Relaxed structures from a DFT study of Cl substituting for Al at the Σ3 (112)[1-10] symmetric tilt grain boundary in CsCl-type RhAl

They can include metastable forms and reference structures, such as a clean host or a free molecule. Learned potentials proposed many of the starting structures, and made any amorphous part.

A slab (Al95ClRh96), relaxed in r2SCAN with the first 24 atoms held:
192
Lattice="8.4246 5.159 0 -8.4246 5.159 0 0 0 41.01" pbc="T T F"
Rh -4.213 4.344 18.525
Rh 0 4.344 18.525
Rh 4.213 4.344 18.525
Rh 0 9.503 18.525
Al 0 1.785 18.557
Al -4.212 6.944 18.557
Al 0 6.944 18.557
Al 4.212 6.944 18.557
Rh -2.107 2.648 19.896
Rh 2.106 2.648 19.896
Al -6.319 5.22 19.896
Al -2.106 5.22 19.896
Al 2.106 5.22 19.896
Al 6.318 5.22 19.896
Rh -2.106 7.807 19.896
Rh 2.106 7.807 19.896
Al 0 1.784 21.236
Al -4.212 6.943 21.236
Al 0 6.943 21.236
Al 4.212 6.943 21.236
Rh -4.213 4.344 21.27
Rh 0 4.344 21.27
Rh 4.213 4.344 21.27
Rh 0 9.503 21.27
Al -0.019 3.442 6.532
Al 4.207 3.413 6.518
Al 0.007 8.601 6.534
Rh -0.049 0.871 6.596
Rh 4.208 5.854 6.577
Rh 0.039 6.03 6.597
Rh -4.218 6.09 6.601
Al -2.172 1.701 7.552
Al 2.078 1.685 7.563
Al -2.089 6.845 7.562
Al 2.163 6.86 7.551
Rh 2.081 4.222 7.674
Rh 6.333 4.223 7.675
Rh -6.333 4.257 7.691
Rh -2.101 4.257 7.691
Al -4.218 5.117 8.827
Rh -0.009 2.562 8.933
Al -0.028 5.144 8.858
Al 4.207 5.153 8.855
Rh -4.218 7.72 8.929
Rh -0.003 7.72 8.933
Rh 4.206 7.74 8.877
Al 0.017 10.303 8.858
Al -2.124 3.436 10.041
Al 2.111 8.596 10.041
Al 2.097 3.438 10.052
Rh -6.316 6.024 10.114
Rh -2.119 6.024 10.114
Rh 2.091 6.015 10.101
Rh 6.324 6.015 10.101
Al -2.109 8.596 10.052
Al 4.207 6.893 11.248
Al -0.005 1.717 11.301
Rh -4.218 4.309 11.315
Rh -0.01 4.298 11.311
Rh 4.207 4.302 11.304
Al -4.218 6.879 11.3
Al -0.006 6.876 11.301
Rh 0 9.457 11.311
Rh -2.114 2.595 12.522
Rh 2.102 2.597 12.528
Al -6.322 5.168 12.508
Al -2.112 5.168 12.508
Al 2.101 5.171 12.5
Al 6.314 5.171 12.5
Rh -2.112 7.756 12.528
Rh 2.104 7.754 12.522
Rh -0.004 0.872 13.727
Al -4.216 3.459 13.717
Al -0.006 3.458 13.721
Al 4.208 3.462 13.721
Rh -4.216 6.034 13.73
Rh -0.004 6.031 13.727
Rh 4.208 6.033 13.712
Al -0.001 8.618 13.721
Al -2.11 1.741 14.947
Rh -6.321 4.327 14.949
Rh -2.109 4.327 14.949
Rh 2.104 4.328 14.946
Rh 6.315 4.328 14.945
Al 2.105 6.9 14.947
Al 2.103 1.742 14.951
Al -2.109 6.9 14.951
Rh -4.214 2.605 16.121
Rh -0.002 2.606 16.125
Rh 4.21 2.607 16.126
Rh -0.002 7.765 16.124
Al -0.002 0.032 16.17
Al -4.215 5.191 16.17
Al -0.002 5.191 16.17
Al 4.21 5.192 16.164
Al -2.107 3.475 17.415
Al 2.106 3.476 17.414
Rh -6.32 6.068 17.389
Rh -2.107 6.068 17.389
Rh 2.105 6.069 17.387
Rh 6.317 6.069 17.387
Al -2.107 8.635 17.414
Al 2.105 8.634 17.414
Al -2.107 3.475 22.378
Al 2.106 3.474 22.377
Rh -6.32 6.067 22.407
Rh -2.107 6.067 22.407
Rh 2.105 6.068 22.407
Rh 6.317 6.068 22.407
Al -2.107 8.634 22.377
Al 2.105 8.634 22.378
Al -0.002 0.032 23.625
Al -4.215 5.191 23.625
Al -0.002 5.191 23.625
Al 4.21 5.191 23.624
Rh -4.214 2.606 23.672
Rh -0.002 2.606 23.672
Rh 4.21 2.605 23.671
Rh -0.002 7.765 23.671
Al -2.109 1.74 24.841
Al 2.103 1.739 24.84
Al -2.109 6.898 24.841
Al 2.103 6.898 24.841
Rh -6.322 4.323 24.852
Rh -2.109 4.323 24.852
Rh 2.103 4.324 24.852
Rh 6.315 4.324 24.851
Rh -0.005 0.876 26.072
Al -4.216 3.46 26.074
Al -0.004 3.46 26.075
Al 4.208 3.459 26.072
Rh -4.217 6.034 26.072
Rh -0.004 6.035 26.072
Rh 4.208 6.035 26.071
Al -0.004 8.619 26.075
Rh -2.111 2.591 27.282
Rh 2.1 2.589 27.28
Al -6.325 5.17 27.282
Al -2.111 5.171 27.282
Al 2.101 5.171 27.282
Al 6.313 5.171 27.282
Rh -2.111 7.748 27.28
Rh 2.101 7.75 27.282
Al -0.007 1.725 28.511
Rh -4.218 4.313 28.49
Rh -0.005 4.312 28.491
Rh 4.206 4.31 28.485
Al -4.218 6.884 28.51
Al -0.005 6.885 28.511
Al 4.206 6.884 28.506
Rh -0.008 9.471 28.49
Al -2.11 3.435 29.717
Al 2.099 3.433 29.712
Rh -6.329 6.01 29.705
Rh -2.109 6.011 29.705
Rh 2.101 6.016 29.705
Rh 6.309 6.016 29.706
Al -2.113 8.592 29.711
Al 2.097 8.593 29.717
Rh -4.22 2.585 30.908
Rh -0.008 2.575 30.908
Rh 4.205 2.576 30.906
Rh -0.008 7.735 30.908
Al 4.204 5.141 30.951
Al -4.219 5.159 30.962
Al -0.002 5.154 30.972
Al 8.412 5.154 30.972
Al 2.095 1.712 32.15
Rh -6.342 4.276 32.109
Rh -2.097 4.276 32.109
Rh 2.09 4.275 32.089
Rh 6.318 4.276 32.089
Al -2.11 6.871 32.15
Al -2.112 1.705 32.165
Al 2.098 6.864 32.164
Rh -4.219 5.942 33.339
Rh 4.205 5.909 33.295
Rh -0.02 0.794 33.361
Al -4.219 3.42 33.393
Rh 0.007 5.954 33.361
Al -0.046 3.371 33.518
Al 4.205 3.376 33.481
Al 0.032 8.531 33.518
Rh 2.093 2.553 34.421
Rh -2.107 7.713 34.421
Rh -2.208 2.499 34.495
Al 2.065 5.098 34.49
Al 6.344 5.099 34.49
Al -6.309 5.159 34.499
Al -2.129 5.159 34.499
Rh 2.195 7.658 34.495
Cl -4.218 2.696 36.04

A slab (Al95ClRh96), relaxed in r2SCAN with the first 24 atoms held:
192
Lattice="8.4246 5.159 0 -8.4246 5.159 0 0 0 41.01" pbc="T T F"
Rh -4.213 4.344 18.525
Rh 0 4.344 18.525
Rh 4.213 4.344 18.525
Rh 0 9.503 18.525
Al 0 1.785 18.557
Al -4.212 6.944 18.557
Al 0 6.944 18.557
Al 4.212 6.944 18.557
Rh -2.107 2.648 19.896
Rh 2.106 2.648 19.896
Al -6.319 5.22 19.896
Al -2.106 5.22 19.896
Al 2.106 5.22 19.896
Al 6.318 5.22 19.896
Rh -2.106 7.807 19.896
Rh 2.106 7.807 19.896
Al 0 1.784 21.236
Al -4.212 6.943 21.236
Al 0 6.943 21.236
Al 4.212 6.943 21.236
Rh -4.213 4.344 21.27
Rh 0 4.344 21.27
Rh 4.213 4.344 21.27
Rh 0 9.503 21.27
Al -4.219 3.424 6.514
Al -0.007 3.424 6.514
Al 4.206 3.424 6.514
Al -0.007 8.583 6.514
Rh -0.007 0.835 6.589
Rh -4.219 5.994 6.588
Rh -0.007 5.994 6.589
Rh 4.206 5.994 6.588
Al -2.114 1.677 7.527
Al 2.099 1.676 7.527
Al -2.114 6.835 7.527
Al 2.099 6.835 7.527
Rh -6.325 4.233 7.652
Rh -2.113 4.233 7.652
Rh 2.099 4.233 7.652
Rh 6.312 4.233 7.652
Rh -0.008 2.57 8.916
Al -4.22 5.155 8.859
Al -0.008 5.155 8.859
Al 4.204 5.155 8.859
Al 8.416 5.155 8.859
Rh -4.221 7.729 8.916
Rh -0.008 7.729 8.916
Rh 4.204 7.729 8.916
Al -2.114 3.442 10.039
Al 2.098 3.442 10.039
Al -2.114 8.601 10.039
Al 2.098 8.601 10.039
Rh -6.326 6.025 10.102
Rh -2.114 6.025 10.102
Rh 2.098 6.025 10.102
Rh 6.31 6.025 10.102
Al -0.007 1.724 11.296
Rh -4.22 4.303 11.305
Rh -0.008 4.303 11.305
Rh 4.205 4.303 11.305
Al -4.219 6.883 11.296
Al -0.007 6.883 11.296
Al 4.205 6.883 11.296
Rh -0.007 9.461 11.305
Rh -2.113 2.601 12.523
Rh 2.099 2.601 12.523
Al -6.325 5.173 12.502
Al -2.112 5.173 12.502
Al 2.1 5.173 12.502
Al 6.312 5.173 12.502
Rh -2.113 7.76 12.523
Rh 2.099 7.76 12.523
Rh -0.005 0.875 13.722
Al -4.217 3.462 13.722
Al -0.005 3.462 13.722
Al 4.207 3.462 13.722
Rh -4.217 6.034 13.722
Rh -0.005 6.034 13.722
Rh 4.207 6.034 13.722
Al -0.005 8.621 13.722
Al -2.11 1.744 14.948
Al 2.102 1.744 14.948
Rh -6.322 4.33 14.946
Rh -2.11 4.33 14.946
Rh 2.102 4.33 14.946
Rh 6.315 4.33 14.946
Al -2.11 6.903 14.948
Al 2.102 6.903 14.948
Rh -4.215 2.607 16.123
Rh -0.003 2.607 16.123
Rh 4.21 2.607 16.123
Rh -0.003 7.766 16.123
Al -0.003 0.034 16.169
Al -4.215 5.193 16.169
Al -0.003 5.193 16.169
Al 4.209 5.193 16.169
Al -2.107 3.476 17.414
Al 2.105 3.476 17.414
Rh -6.32 6.069 17.387
Rh -2.107 6.069 17.387
Rh 2.105 6.069 17.387
Rh 6.317 6.069 17.387
Al -2.107 8.635 17.414
Al 2.105 8.635 17.414
Al -2.107 3.474 22.378
Al 2.106 3.474 22.378
Rh -6.319 6.067 22.407
Rh -2.107 6.067 22.407
Rh 2.105 6.067 22.406
Rh 6.318 6.067 22.406
Al -2.107 8.633 22.378
Al 2.105 8.633 22.378
Al -0.002 0.03 23.625
Al -4.215 5.191 23.627
Al -0.002 5.189 23.625
Al 4.21 5.189 23.625
Rh -4.214 2.605 23.669
Rh -0.002 2.605 23.671
Rh 4.21 2.605 23.672
Rh -0.002 7.764 23.671
Al -2.109 1.737 24.84
Al 2.104 1.736 24.844
Rh -6.321 4.321 24.85
Rh -2.108 4.322 24.85
Al -2.11 6.896 24.844
Al 2.103 6.896 24.84
Rh 2.104 4.319 24.851
Rh 6.315 4.32 24.851
Rh -0.004 0.871 26.068
Al -4.216 3.458 26.073
Al -0.002 3.456 26.077
Al 4.209 3.455 26.079
Rh -4.216 6.032 26.073
Rh -0.003 6.03 26.069
Rh 4.208 6.031 26.065
Al -0.005 8.615 26.077
Rh -2.111 2.586 27.272
Rh 2.103 2.583 27.282
Al -6.325 5.166 27.285
Al -2.109 5.166 27.285
Al 2.103 5.164 27.282
Al 6.312 5.164 27.282
Rh -2.112 7.742 27.282
Rh 2.101 7.745 27.272
Al -0.008 1.716 28.509
Rh -4.218 4.311 28.48
Rh 0 4.301 28.488
Rh 4.206 4.311 28.486
Al -4.217 6.884 28.534
Al -0.002 6.875 28.509
Al 4.207 6.878 28.505
Rh -0.01 9.46 28.488
Al -2.11 3.427 29.707
Al 2.107 3.425 29.723
Rh -6.336 6.002 29.7
Rh -2.1 6.002 29.7
Rh 2.104 6.01 29.689
Rh 6.309 6.008 29.69
Al -2.119 8.583 29.724
Al 2.098 8.587 29.708
Rh -4.217 2.583 30.879
Rh -0.01 2.56 30.899
Rh -4.219 7.722 30.899
Rh -0.002 7.719 30.899
Al -4.218 5.148 30.966
Al 0.014 5.139 30.98
Al 4.206 5.124 31.003
Al -0.026 10.298 30.981
Al -2.109 1.703 32.136
Rh -6.339 4.274 32.081
Rh -2.097 4.274 32.08
Rh 2.091 4.275 32.093
Rh 6.322 4.274 32.093
Al 2.097 6.863 32.136
Al 2.123 1.712 32.152
Al -2.135 6.871 32.152
Rh -4.218 5.912 33.329
Rh 4.207 6.036 33.31
Rh -0.003 0.794 33.359
Al -4.218 3.398 33.45
Rh -0.008 5.954 33.359
Al 0.055 3.369 33.491
Al -0.065 8.528 33.491
Rh 2.186 2.455 34.435
Rh -2.094 2.564 34.413
Al 2.197 5.129 34.438
Al 6.216 5.129 34.438
Rh -2.196 7.613 34.436
Rh 2.084 7.723 34.414
Al -6.369 5.097 34.478
Al -2.066 5.094 34.477
Cl 4.208 2.867 35.715
